Relaxed crystal structures

RbAgI2 (Cmcm), relaxed in r2SCAN:
{"group": "Cmcm", "cell": {"a": 4.827, "b": 16.201, "c": 8.514}, "sites": [["Rb", "4c", 0, 0.3848, 0.25], ["Ag", "4c", 0, 0.1211, 0.25], ["I", "4a", 0, 0, 0], ["I", "4c", 0, 0.7112, 0.25]]}

RbPbI3 (Pnma), relaxed in r2SCAN:
{"group": "Pnma", "cell": {"a": 10.507, "b": 4.808, "c": 17.542}, "sites": [["Rb", "4c", 0.4181, 0.25, 0.6758], ["Pb", "4c", 0.1676, 0.25, 0.4417], ["I", "4c", 0.1587, 0.25, 0.0105], ["I", "4c", 0.3046, 0.25, 0.2853], ["I", "4c", 0.023, 0.25, 0.6139]]}

RbYbI3 (Pnma), relaxed in r2SCAN:
{"group": "Pnma", "cell": {"a": 10.563, "b": 4.631, "c": 17.24}, "sites": [["Rb", "4c", 0.4348, 0.25, 0.6769], ["Yb", "4c", 0.1651, 0.25, 0.4452], ["I", "4c", 0.1652, 0.25, 0.0101], ["I", "4c", 0.2894, 0.25, 0.2854], ["I", "4c", 0.0216, 0.25, 0.6058]]}

CsRbI2 (R-3m), relaxed in r2SCAN:
{"group": "R-3m", "cell": {"a": 5.361, "c": 26.379}, "sites": [["Rb", "3a", 0, 0, 0], ["Cs", "3b", 0, 0, 0.5], ["I", "6c", 0, 0, 0.2548]]}

Cs3RbI4 (Im-3m), relaxed in r2SCAN:
{"group": "Im-3m", "cell": {"a": 9.145}, "sites": [["Rb", "2a", 0, 0, 0], ["Cs", "6b", 0, 0.5, 0.5], ["I", "8c", 0.25, 0.25, 0.25]]}

RbBaI3 (Pnma), relaxed in r2SCAN:
{"group": "Pnma", "cell": {"a": 9.472, "b": 12.724, "c": 8.661}, "sites": [["Rb", "4c", 0.0926, 0.25, 0.9622], ["Ba", "4b", 0, 0, 0.5], ["I", "4c", 0.4465, 0.25, 0.1412], ["I", "8d", 0.31, 0.0707, 0.6793]]}

RbBaI3 (Pnma), relaxed in r2SCAN:
{"group": "Pbnm", "cell": {"a": 13.291, "b": 13.607, "c": 5.194}, "sites": [["Ba", "4c", 0.3087, 0.9909, 0.25], ["Rb", "4c", 0.5041, 0.3052, 0.25], ["I", "4c", 0.8632, 0.0449, 0.25], ["I", "4c", 0.5582, 0.8925, 0.25], ["I", "4c", 0.2088, 0.2316, 0.25]]}

Cs4RbI5 (I4/m), relaxed in r2SCAN:
{"group": "I4/m", "cell": {"a": 12.191, "c": 7.724}, "sites": [["Rb", "2a", 0, 0, 0], ["Cs", "8h", 0.2001, 0.4028, 0], ["I", "2b", 0, 0, 0.5], ["I", "8h", 0.2915, 0.0973, 0]]}

RbBaI3 (Cmcm), relaxed in r2SCAN:
{"group": "Cmcm", "cell": {"a": 4.994, "b": 16.12, "c": 12.52}, "sites": [["Rb", "4c", 0, 0.2492, 0.25], ["Ba", "4a", 0, 0, 0], ["I", "4c", 0, 0.9152, 0.25], ["I", "8f", 0, 0.3592, 0.5634]]}
